Relaxed structures from a DFT study of SiHCl3 adsorbed on bare TiN(100)

They can include metastable forms and reference structures, such as a clean host or a free molecule. Learned potentials proposed many of the starting structures, and made any amorphous part.

A slab (Cl3HN52SiTi52), relaxed in r2SCAN+rVV10 with the first 52 atoms held:
109
Lattice="10.77 0 0 0 10.77 0 0 0 27" pbc="T T F"
N 0 0 5
Ti 2.071 0.414 5
N 4.142 0.828 5
Ti 6.213 1.243 5
N 8.285 1.657 5
Ti 10.356 2.071 5
N 1.657 2.485 5
Ti 3.728 2.9 5
N 5.799 3.314 5
Ti 7.87 3.728 5
N 9.941 4.142 5
Ti 1.243 4.557 5
N 3.314 4.971 5
Ti 5.385 5.385 5
N 7.456 5.799 5
Ti 9.527 6.213 5
N 0.828 6.628 5
Ti 2.9 7.042 5
N 4.971 7.456 5
Ti 7.042 7.87 5
N 9.113 8.285 5
Ti 0.414 8.699 5
N 2.485 9.113 5
Ti 4.557 9.527 5
N 6.628 9.941 5
Ti 8.699 10.356 5
Ti 0 0 7.112
N 2.071 0.414 7.112
Ti 4.142 0.828 7.112
N 6.213 1.243 7.112
Ti 8.285 1.657 7.112
N 10.356 2.071 7.112
Ti 1.657 2.485 7.112
N 3.728 2.9 7.112
Ti 5.799 3.314 7.112
N 7.87 3.728 7.112
Ti 9.941 4.142 7.112
N 1.243 4.557 7.112
Ti 3.314 4.971 7.112
N 5.385 5.385 7.112
Ti 7.456 5.799 7.112
N 9.527 6.213 7.112
Ti 0.828 6.628 7.112
N 2.9 7.042 7.112
Ti 4.971 7.456 7.112
N 7.042 7.87 7.112
Ti 9.113 8.285 7.112
N 0.414 8.699 7.112
Ti 2.485 9.113 7.112
N 4.557 9.527 7.112
Ti 6.628 9.941 7.112
N 8.699 10.356 7.112
N 0.001 0 9.235
Ti 2.092 0.415 9.226
N 8.28 1.653 9.243
Ti 10.339 2.071 9.226
N 1.656 2.486 9.236
Ti 3.751 2.887 9.232
N 5.802 3.31 9.243
Ti 7.859 3.706 9.228
N 9.938 4.14 9.234
Ti 1.245 4.565 9.209
N 3.316 4.968 9.234
Ti 5.387 5.363 9.227
N 7.457 5.801 9.233
Ti 9.537 6.21 9.21
N 0.829 6.628 9.23
Ti 2.891 7.046 9.209
N 4.971 7.455 9.235
Ti 7.042 7.892 9.227
N 9.112 8.287 9.232
Ti 0.412 8.69 9.209
N 2.489 9.115 9.234
Ti 4.568 9.553 9.231
N 6.623 9.945 9.243
Ti 8.675 10.365 9.229
N 4.146 0.833 9.25
Ti 6.209 1.242 9.28
Ti 1.63 2.498 11.224
Ti 9.94 4.159 11.223
Ti 3.294 4.97 11.223
Ti 7.469 5.826 11.221
Ti 0.829 6.628 11.225
Ti 4.958 7.429 11.222
Ti 9.133 8.286 11.221
Ti 2.487 9.095 11.224
Ti 0.025 10.759 11.222
Ti 4.015 0.817 11.304
Ti 8.399 1.668 11.272
N 3.712 2.917 11.342
Ti 5.79 3.443 11.287
N 7.886 3.739 11.341
N 4.547 9.507 11.341
Ti 6.645 9.812 11.288
N 8.715 10.348 11.341
N 2.047 0.405 11.379
N 10.369 2.079 11.391
N 1.241 4.566 11.37
N 5.376 5.409 11.376
N 9.538 6.214 11.37
N 2.89 7.041 11.37
N 7.053 7.846 11.377
N 0.415 8.69 11.371
N 6.191 1.238 11.551
Si 6.381 1.275 13.259
H 7.888 1.573 13.36
Cl 4.237 0.849 13.868
Cl 6.024 3.321 13.95
Cl 6.831 10.018 13.949

A slab (Cl3HN52SiTi52), relaxed in r2SCAN+rVV10 with the first 52 atoms held:
109
Lattice="10.77 0 0 0 10.77 0 0 0 27" pbc="T T F"
N 0 0 5
Ti 2.071 0.414 5
N 4.142 0.828 5
Ti 6.213 1.243 5
N 8.285 1.657 5
Ti 10.356 2.071 5
N 1.657 2.485 5
Ti 3.728 2.9 5
N 5.799 3.314 5
Ti 7.87 3.728 5
N 9.941 4.142 5
Ti 1.243 4.557 5
N 3.314 4.971 5
Ti 5.385 5.385 5
N 7.456 5.799 5
Ti 9.527 6.213 5
N 0.828 6.628 5
Ti 2.9 7.042 5
N 4.971 7.456 5
Ti 7.042 7.87 5
N 9.113 8.285 5
Ti 0.414 8.699 5
N 2.485 9.113 5
Ti 4.557 9.527 5
N 6.628 9.941 5
Ti 8.699 10.356 5
Ti 0 0 7.112
N 2.071 0.414 7.112
Ti 4.142 0.828 7.112
N 6.213 1.243 7.112
Ti 8.285 1.657 7.112
N 10.356 2.071 7.112
Ti 1.657 2.485 7.112
N 3.728 2.9 7.112
Ti 5.799 3.314 7.112
N 7.87 3.728 7.112
Ti 9.941 4.142 7.112
N 1.243 4.557 7.112
Ti 3.314 4.971 7.112
N 5.385 5.385 7.112
Ti 7.456 5.799 7.112
N 9.527 6.213 7.112
Ti 0.828 6.628 7.112
N 2.9 7.042 7.112
Ti 4.971 7.456 7.112
N 7.042 7.87 7.112
Ti 9.113 8.285 7.112
N 0.414 8.699 7.112
Ti 2.485 9.113 7.112
N 4.557 9.527 7.112
Ti 6.628 9.941 7.112
N 8.699 10.356 7.112
Ti 2.062 0.39 9.229
N 4.14 0.828 9.232
Ti 6.217 1.252 9.209
N 8.287 1.654 9.234
Ti 10.355 2.054 9.226
N 1.657 2.486 9.235
Ti 3.737 2.897 9.209
N 5.799 3.314 9.23
Ti 7.862 3.731 9.209
N 9.941 4.141 9.236
Ti 1.242 4.578 9.225
N 3.311 4.974 9.234
Ti 5.381 5.376 9.209
N 7.459 5.801 9.234
Ti 9.54 6.236 9.232
N 0.824 6.632 9.25
Ti 2.874 7.053 9.231
N 4.972 7.456 9.235
Ti 7.064 7.872 9.227
N 9.117 8.287 9.243
N 2.482 9.109 9.244
Ti 4.535 9.527 9.227
N 6.626 9.942 9.233
Ti 8.721 10.344 9.228
N 0.004 10.765 9.243
Ti 0.415 8.694 9.28
Ti 4.141 0.849 11.221
Ti 8.268 1.655 11.223
Ti 1.667 2.51 11.222
Ti 5.799 3.314 11.225
Ti 9.93 4.115 11.225
Ti 3.332 4.973 11.224
Ti 7.457 5.779 11.223
Ti 4.998 7.443 11.222
Ti 6.601 9.954 11.221
Ti 10.759 0.114 11.272
N 2.079 0.43 11.341
N 9.509 6.197 11.342
Ti 0.84 6.499 11.303
N 2.92 7.032 11.341
Ti 8.983 8.275 11.288
Ti 2.615 9.13 11.288
N 8.688 10.371 11.341
N 6.213 1.253 11.37
N 10.348 2.084 11.391
N 3.737 2.9 11.371
N 7.86 3.726 11.371
N 1.252 4.532 11.379
N 5.386 5.375 11.37
N 7.018 7.862 11.376
N 4.581 9.538 11.376
N 0.419 8.676 11.551
Si 0.383 8.863 13.259
H 0.085 10.37 13.363
Cl 0.809 6.718 13.867
Cl 9.105 8.503 13.947
Cl 2.413 9.312 13.946

A slab (Cl3HN52SiTi52), relaxed in r2SCAN+rVV10 with the first 52 atoms held:
109
Lattice="10.77 0 0 0 10.77 0 0 0 27" pbc="T T F"
N 0 0 5
Ti 2.071 0.414 5
N 4.142 0.828 5
Ti 6.213 1.243 5
N 8.285 1.657 5
Ti 10.356 2.071 5
N 1.657 2.485 5
Ti 3.728 2.9 5
N 5.799 3.314 5
Ti 7.87 3.728 5
N 9.941 4.142 5
Ti 1.243 4.557 5
N 3.314 4.971 5
Ti 5.385 5.385 5
N 7.456 5.799 5
Ti 9.527 6.213 5
N 0.828 6.628 5
Ti 2.9 7.042 5
N 4.971 7.456 5
Ti 7.042 7.87 5
N 9.113 8.285 5
Ti 0.414 8.699 5
N 2.485 9.113 5
Ti 4.557 9.527 5
N 6.628 9.941 5
Ti 8.699 10.356 5
Ti 0 0 7.112
N 2.071 0.414 7.112
Ti 4.142 0.828 7.112
N 6.213 1.243 7.112
Ti 8.285 1.657 7.112
N 10.356 2.071 7.112
Ti 1.657 2.485 7.112
N 3.728 2.9 7.112
Ti 5.799 3.314 7.112
N 7.87 3.728 7.112
Ti 9.941 4.142 7.112
N 1.243 4.557 7.112
Ti 3.314 4.971 7.112
N 5.385 5.385 7.112
Ti 7.456 5.799 7.112
N 9.527 6.213 7.112
Ti 0.828 6.628 7.112
N 2.9 7.042 7.112
Ti 4.971 7.456 7.112
N 7.042 7.87 7.112
Ti 9.113 8.285 7.112
N 0.414 8.699 7.112
Ti 2.485 9.113 7.112
N 4.557 9.527 7.112
Ti 6.628 9.941 7.112
N 8.699 10.356 7.112
Ti 2.087 0.395 9.231
Ti 6.201 1.238 9.229
N 8.283 1.657 9.238
Ti 10.358 2.078 9.22
N 1.66 2.487 9.242
Ti 3.73 2.885 9.229
N 5.796 3.316 9.242
Ti 7.869 3.729 9.225
N 9.943 4.144 9.241
Ti 1.239 4.585 9.221
N 3.312 4.973 9.246
Ti 5.377 5.396 9.228
N 7.458 5.801 9.242
Ti 9.547 6.216 9.221
Ti 2.884 7.06 9.237
Ti 7.03 7.866 9.227
N 9.114 8.285 9.241
Ti 0.435 8.677 9.224
N 2.485 9.112 9.228
Ti 4.537 9.522 9.234
N 6.625 9.939 9.24
Ti 8.702 10.357 9.219
N 0.004 10.766 9.243
N 4.142 0.824 9.252
N 0.83 6.629 9.271
N 4.963 7.457 9.253
Ti 10.762 0.008 11.23
Ti 8.284 1.656 11.23
Ti 1.663 2.478 11.23
Ti 5.795 3.318 11.235
Ti 9.947 4.145 11.236
Ti 3.308 4.973 11.24
Ti 7.45 5.801 11.232
Ti 9.12 8.283 11.232
Ti 6.638 9.938 11.232
N 2.058 0.424 11.345
Ti 4.152 0.83 11.316
N 1.245 4.542 11.33
N 9.513 6.209 11.333
N 2.9 7.033 11.317
Ti 4.982 7.453 11.311
N 0.4 8.708 11.339
Ti 2.457 9.114 11.321
N 4.573 9.53 11.29
N 6.226 1.245 11.362
N 10.357 2.074 11.375
N 3.727 2.903 11.373
N 7.87 3.728 11.374
N 5.387 5.379 11.374
N 7.051 7.871 11.361
N 8.701 10.359 11.372
Ti 0.827 6.622 11.468
Cl 0.835 6.576 13.813
Si 3.164 9.21 13.839
Cl 4.182 0.404 13.966
Cl 4.829 7.794 13.961
H 2.732 9.141 15.264

A slab (Cl3HN52SiTi52), relaxed in rev-vdW-DF2 with the first 52 atoms held:
109
Lattice="10.7851 0 0 0 10.7851 0 0 0 27.0378" pbc="T T F"
N 0 0 5.007
Ti 2.074 0.415 5.007
N 4.148 0.829 5.007
Ti 6.222 1.245 5.007
N 8.297 1.659 5.007
Ti 10.37 2.074 5.007
N 1.659 2.489 5.007
Ti 3.733 2.904 5.007
N 5.807 3.319 5.007
Ti 7.881 3.733 5.007
N 9.955 4.148 5.007
Ti 1.245 4.563 5.007
N 3.319 4.978 5.007
Ti 5.393 5.393 5.007
N 7.466 5.807 5.007
Ti 9.54 6.222 5.007
N 0.829 6.637 5.007
Ti 2.904 7.052 5.007
N 4.978 7.466 5.007
Ti 7.052 7.881 5.007
N 9.126 8.297 5.007
Ti 0.415 8.711 5.007
N 2.489 9.126 5.007
Ti 4.563 9.54 5.007
N 6.637 9.955 5.007
Ti 8.711 10.37 5.007
Ti 0 0 7.122
N 2.074 0.415 7.122
Ti 4.148 0.829 7.122
N 6.222 1.245 7.122
Ti 8.297 1.659 7.122
N 10.37 2.074 7.122
Ti 1.659 2.489 7.122
N 3.733 2.904 7.122
Ti 5.807 3.319 7.122
N 7.881 3.733 7.122
Ti 9.955 4.148 7.122
N 1.245 4.563 7.122
Ti 3.319 4.978 7.122
N 5.393 5.393 7.122
Ti 7.466 5.807 7.122
N 9.54 6.222 7.122
Ti 0.829 6.637 7.122
N 2.904 7.052 7.122
Ti 4.978 7.466 7.122
N 7.052 7.881 7.122
Ti 9.126 8.297 7.122
N 0.415 8.711 7.122
Ti 2.489 9.126 7.122
N 4.563 9.54 7.122
Ti 6.637 9.955 7.122
N 8.711 10.37 7.122
Ti 2.062 0.393 9.238
N 4.145 0.828 9.247
Ti 6.224 1.252 9.219
N 8.298 1.656 9.248
Ti 10.373 2.053 9.234
N 1.66 2.491 9.246
Ti 3.742 2.901 9.219
N 5.808 3.318 9.244
Ti 7.873 3.736 9.218
N 9.955 4.147 9.248
Ti 1.244 4.584 9.234
N 3.318 4.98 9.245
Ti 5.39 5.385 9.219
N 7.47 5.809 9.248
Ti 9.552 6.248 9.241
Ti 2.88 7.06 9.239
N 4.979 7.466 9.248
Ti 7.072 7.883 9.234
Ti 4.548 9.54 9.234
N 6.636 9.956 9.249
Ti 8.733 10.358 9.242
N 0.825 6.64 9.254
N 9.13 8.3 9.261
Ti 0.41 8.71 9.288
N 2.485 9.122 9.254
N 0.002 10.781 9.254
Ti 4.147 0.846 11.237
Ti 8.277 1.659 11.237
Ti 1.672 2.514 11.234
Ti 5.807 3.319 11.24
Ti 9.942 4.123 11.236
Ti 3.338 4.978 11.236
Ti 7.468 5.789 11.238
Ti 5.001 7.455 11.236
Ti 6.612 9.968 11.239
Ti 10.775 0.125 11.302
Ti 0.847 6.512 11.302
Ti 9.001 8.283 11.316
Ti 2.6 9.138 11.282
N 2.09 0.425 11.358
N 6.22 1.254 11.385
N 10.362 2.099 11.388
N 3.743 2.904 11.384
N 7.872 3.733 11.385
N 1.255 4.538 11.387
N 5.393 5.384 11.385
N 9.531 6.202 11.357
N 2.919 7.045 11.358
N 7.028 7.873 11.393
N 4.575 9.548 11.403
N 8.695 10.387 11.358
N 0.393 8.707 11.568
Si 0.577 8.742 13.291
H 2.091 9.041 13.404
Cl 0.195 0.037 13.948
Cl 1.019 6.674 13.947
Cl 9.2 8.312 13.89

A slab (Cl3HN52SiTi52), relaxed in vdW-DF2 with the first 52 atoms held:
109
Lattice="11.0371 0 0 0 11.0371 0 0 0 27.6696" pbc="T T F"
N 0 0 5.124
Ti 2.122 0.424 5.124
N 4.245 0.849 5.124
Ti 6.367 1.274 5.124
N 8.491 1.698 5.124
Ti 10.613 2.122 5.124
N 1.698 2.547 5.124
Ti 3.821 2.972 5.124
N 5.943 3.396 5.124
Ti 8.065 3.821 5.124
N 10.188 4.245 5.124
Ti 1.274 4.67 5.124
N 3.396 5.094 5.124
Ti 5.519 5.519 5.124
N 7.641 5.943 5.124
Ti 9.763 6.367 5.124
N 0.849 6.792 5.124
Ti 2.972 7.217 5.124
N 5.094 7.641 5.124
Ti 7.217 8.065 5.124
N 9.339 8.491 5.124
Ti 0.424 8.915 5.124
N 2.547 9.339 5.124
Ti 4.67 9.763 5.124
N 6.792 10.188 5.124
Ti 8.915 10.613 5.124
Ti 0 0 7.288
N 2.122 0.424 7.288
Ti 4.245 0.849 7.288
N 6.367 1.274 7.288
Ti 8.491 1.698 7.288
N 10.613 2.122 7.288
Ti 1.698 2.547 7.288
N 3.821 2.972 7.288
Ti 5.943 3.396 7.288
N 8.065 3.821 7.288
Ti 10.188 4.245 7.288
N 1.274 4.67 7.288
Ti 3.396 5.094 7.288
N 5.519 5.519 7.288
Ti 7.641 5.943 7.288
N 9.763 6.367 7.288
Ti 0.849 6.792 7.288
N 2.972 7.217 7.288
Ti 5.094 7.641 7.288
N 7.217 8.065 7.288
Ti 9.339 8.491 7.288
N 0.424 8.915 7.288
Ti 2.547 9.339 7.288
N 4.67 9.763 7.288
Ti 6.792 10.188 7.288
N 8.915 10.613 7.288
Ti 6.371 1.281 9.434
Ti 10.616 2.088 9.448
Ti 3.83 2.97 9.434
Ti 8.058 3.824 9.434
Ti 1.27 4.702 9.448
Ti 5.517 5.511 9.433
Ti 0.415 8.913 9.353
Ti 4.656 9.764 9.444
Ti 2.094 0.401 9.461
N 4.237 0.847 9.473
N 8.493 1.692 9.473
N 1.698 2.552 9.471
N 5.945 3.396 9.468
N 10.188 4.243 9.474
N 3.396 5.098 9.47
N 7.649 5.945 9.474
Ti 9.79 6.408 9.474
N 0.843 6.812 9.505
Ti 2.932 7.219 9.463
N 5.097 7.642 9.476
Ti 7.244 8.067 9.456
N 9.355 8.496 9.507
N 2.531 9.333 9.504
N 6.79 10.188 9.478
Ti 8.955 10.594 9.478
N 0.005 11.017 9.506
Ti 4.234 0.868 11.504
Ti 8.464 1.691 11.506
Ti 1.718 2.584 11.499
Ti 5.944 3.391 11.508
Ti 10.168 4.214 11.501
Ti 3.429 5.1 11.503
Ti 7.645 5.911 11.506
Ti 5.122 7.629 11.505
Ti 2.643 9.341 11.547
Ti 6.756 10.211 11.508
N 2.138 0.439 11.622
N 6.361 1.28 11.641
N 10.605 2.146 11.621
N 3.83 2.973 11.636
N 8.057 3.818 11.638
N 1.284 4.648 11.621
N 5.522 5.51 11.639
N 9.751 6.356 11.618
N 2.994 7.21 11.623
Ti 9.197 8.478 11.61
N 8.893 10.619 11.619
Ti 0.002 0.147 11.652
Ti 0.87 6.65 11.652
N 7.207 8.062 11.653
N 4.656 9.765 11.656
N 0.493 8.93 12.241
Si 0.324 8.896 13.954
Cl 10.976 0.253 14.217
Cl 0.882 6.536 14.217
Cl 9.3 8.487 14.46
H 1.312 9.091 15.019

A slab (Cl3HN52SiTi52), relaxed in rev-vdW-DF2 with the first 52 atoms held:
109
Lattice="10.7851 0 0 0 10.7851 0 0 0 27.0378" pbc="T T F"
N 0 0 5.007
Ti 2.074 0.415 5.007
N 4.148 0.829 5.007
Ti 6.222 1.245 5.007
N 8.297 1.659 5.007
Ti 10.37 2.074 5.007
N 1.659 2.489 5.007
Ti 3.733 2.904 5.007
N 5.807 3.319 5.007
Ti 7.881 3.733 5.007
N 9.955 4.148 5.007
Ti 1.245 4.563 5.007
N 3.319 4.978 5.007
Ti 5.393 5.393 5.007
N 7.466 5.807 5.007
Ti 9.54 6.222 5.007
N 0.829 6.637 5.007
Ti 2.904 7.052 5.007
N 4.978 7.466 5.007
Ti 7.052 7.881 5.007
N 9.126 8.297 5.007
Ti 0.415 8.711 5.007
N 2.489 9.126 5.007
Ti 4.563 9.54 5.007
N 6.637 9.955 5.007
Ti 8.711 10.37 5.007
Ti 0 0 7.122
N 2.074 0.415 7.122
Ti 4.148 0.829 7.122
N 6.222 1.245 7.122
Ti 8.297 1.659 7.122
N 10.37 2.074 7.122
Ti 1.659 2.489 7.122
N 3.733 2.904 7.122
Ti 5.807 3.319 7.122
N 7.881 3.733 7.122
Ti 9.955 4.148 7.122
N 1.245 4.563 7.122
Ti 3.319 4.978 7.122
N 5.393 5.393 7.122
Ti 7.466 5.807 7.122
N 9.54 6.222 7.122
Ti 0.829 6.637 7.122
N 2.904 7.052 7.122
Ti 4.978 7.466 7.122
N 7.052 7.881 7.122
Ti 9.126 8.297 7.122
N 0.415 8.711 7.122
Ti 2.489 9.126 7.122
N 4.563 9.54 7.122
Ti 6.637 9.955 7.122
N 8.711 10.37 7.122
Ti 2.091 0.396 9.24
Ti 6.209 1.24 9.238
Ti 10.373 2.08 9.228
Ti 3.736 2.889 9.238
Ti 7.88 3.734 9.233
Ti 1.241 4.591 9.231
Ti 5.385 5.404 9.237
Ti 9.561 6.225 9.23
Ti 2.888 7.069 9.246
Ti 7.039 7.877 9.235
Ti 0.435 8.689 9.234
N 2.489 9.125 9.237
Ti 4.544 9.535 9.243
Ti 8.714 10.371 9.228
N 4.148 0.825 9.263
N 8.294 1.659 9.251
N 1.662 2.49 9.255
N 5.804 3.321 9.255
N 9.957 4.15 9.254
N 3.317 4.98 9.259
N 7.468 5.809 9.255
N 0.831 6.639 9.282
N 4.971 7.467 9.264
N 9.127 8.296 9.254
N 6.634 9.953 9.253
N 0.005 10.781 9.256
Ti 10.778 0.007 11.243
Ti 8.296 1.659 11.244
Ti 1.665 2.482 11.243
Ti 5.804 3.323 11.249
Ti 9.96 4.15 11.25
Ti 7.462 5.808 11.245
Ti 9.132 8.295 11.246
Ti 6.646 9.952 11.245
Ti 4.157 0.832 11.33
N 1.247 4.548 11.347
Ti 3.314 4.98 11.253
N 9.527 6.217 11.35
N 2.905 7.044 11.334
Ti 4.99 7.462 11.324
Ti 2.463 9.127 11.324
N 4.578 9.543 11.307
N 2.061 0.423 11.362
N 6.235 1.246 11.376
N 10.371 2.076 11.389
N 3.732 2.907 11.387
N 7.882 3.733 11.388
N 5.394 5.387 11.388
N 7.061 7.882 11.374
N 0.401 8.721 11.355
N 8.713 10.373 11.387
Ti 0.828 6.631 11.476
Cl 0.84 6.598 13.827
Si 3.158 9.212 13.853
Cl 4.188 0.415 13.975
Cl 4.856 7.795 13.969
H 2.751 9.144 15.297

A slab (Cl3HN52SiTi52), relaxed in vdW-DF2 with the first 52 atoms held:
109
Lattice="11.0371 0 0 0 11.0371 0 0 0 27.6696" pbc="T T F"
N 0 0 5.124
Ti 2.122 0.424 5.124
N 4.245 0.849 5.124
Ti 6.367 1.274 5.124
N 8.491 1.698 5.124
Ti 10.613 2.122 5.124
N 1.698 2.547 5.124
Ti 3.821 2.972 5.124
N 5.943 3.396 5.124
Ti 8.065 3.821 5.124
N 10.188 4.245 5.124
Ti 1.274 4.67 5.124
N 3.396 5.094 5.124
Ti 5.519 5.519 5.124
N 7.641 5.943 5.124
Ti 9.763 6.367 5.124
N 0.849 6.792 5.124
Ti 2.972 7.217 5.124
N 5.094 7.641 5.124
Ti 7.217 8.065 5.124
N 9.339 8.491 5.124
Ti 0.424 8.915 5.124
N 2.547 9.339 5.124
Ti 4.67 9.763 5.124
N 6.792 10.188 5.124
Ti 8.915 10.613 5.124
Ti 0 0 7.288
N 2.122 0.424 7.288
Ti 4.245 0.849 7.288
N 6.367 1.274 7.288
Ti 8.491 1.698 7.288
N 10.613 2.122 7.288
Ti 1.698 2.547 7.288
N 3.821 2.972 7.288
Ti 5.943 3.396 7.288
N 8.065 3.821 7.288
Ti 10.188 4.245 7.288
N 1.274 4.67 7.288
Ti 3.396 5.094 7.288
N 5.519 5.519 7.288
Ti 7.641 5.943 7.288
N 9.763 6.367 7.288
Ti 0.849 6.792 7.288
N 2.972 7.217 7.288
Ti 5.094 7.641 7.288
N 7.217 8.065 7.288
Ti 9.339 8.491 7.288
N 0.424 8.915 7.288
Ti 2.547 9.339 7.288
N 4.67 9.763 7.288
Ti 6.792 10.188 7.288
N 8.915 10.613 7.288
Ti 10.617 2.132 9.443
Ti 8.064 3.822 9.45
Ti 8.919 10.614 9.442
Ti 2.145 0.398 9.465
N 4.245 0.844 9.488
Ti 6.35 1.267 9.457
N 8.489 1.698 9.477
N 1.701 2.548 9.482
Ti 3.823 2.951 9.456
N 5.939 3.399 9.481
N 10.19 4.247 9.478
Ti 1.268 4.711 9.452
N 3.394 5.096 9.485
Ti 5.507 5.535 9.455
N 7.643 5.945 9.482
Ti 9.793 6.371 9.451
N 0.851 6.794 9.498
Ti 2.95 7.24 9.478
N 5.086 7.641 9.49
Ti 7.201 8.06 9.455
N 9.341 8.491 9.479
Ti 0.453 8.883 9.458
N 2.547 9.338 9.467
Ti 4.646 9.756 9.475
N 6.791 10.184 9.478
N 0.005 11.034 9.483
Ti 11.022 0.014 11.509
Ti 8.485 1.698 11.511
Ti 1.705 2.537 11.509
Ti 5.94 3.406 11.516
Ti 10.193 4.243 11.516
Ti 3.39 5.094 11.519
Ti 7.639 5.943 11.512
Ti 9.349 8.489 11.512
Ti 6.809 10.184 11.509
N 2.107 0.435 11.616
Ti 4.263 0.857 11.608
N 6.382 1.277 11.63
N 10.613 2.124 11.642
N 3.82 2.975 11.642
N 8.067 3.821 11.641
N 1.275 4.656 11.605
N 5.522 5.513 11.644
N 9.752 6.362 11.604
N 2.967 7.205 11.592
Ti 5.115 7.634 11.602
N 7.227 8.066 11.63
N 0.412 8.923 11.617
Ti 2.51 9.342 11.618
N 4.691 9.768 11.557
N 8.917 10.616 11.641
Ti 0.846 6.778 11.796
Cl 0.837 6.739 14.175
Si 3.215 9.442 14.224
Cl 4.27 0.436 14.33
Cl 4.944 7.984 14.322
H 2.834 9.378 15.667
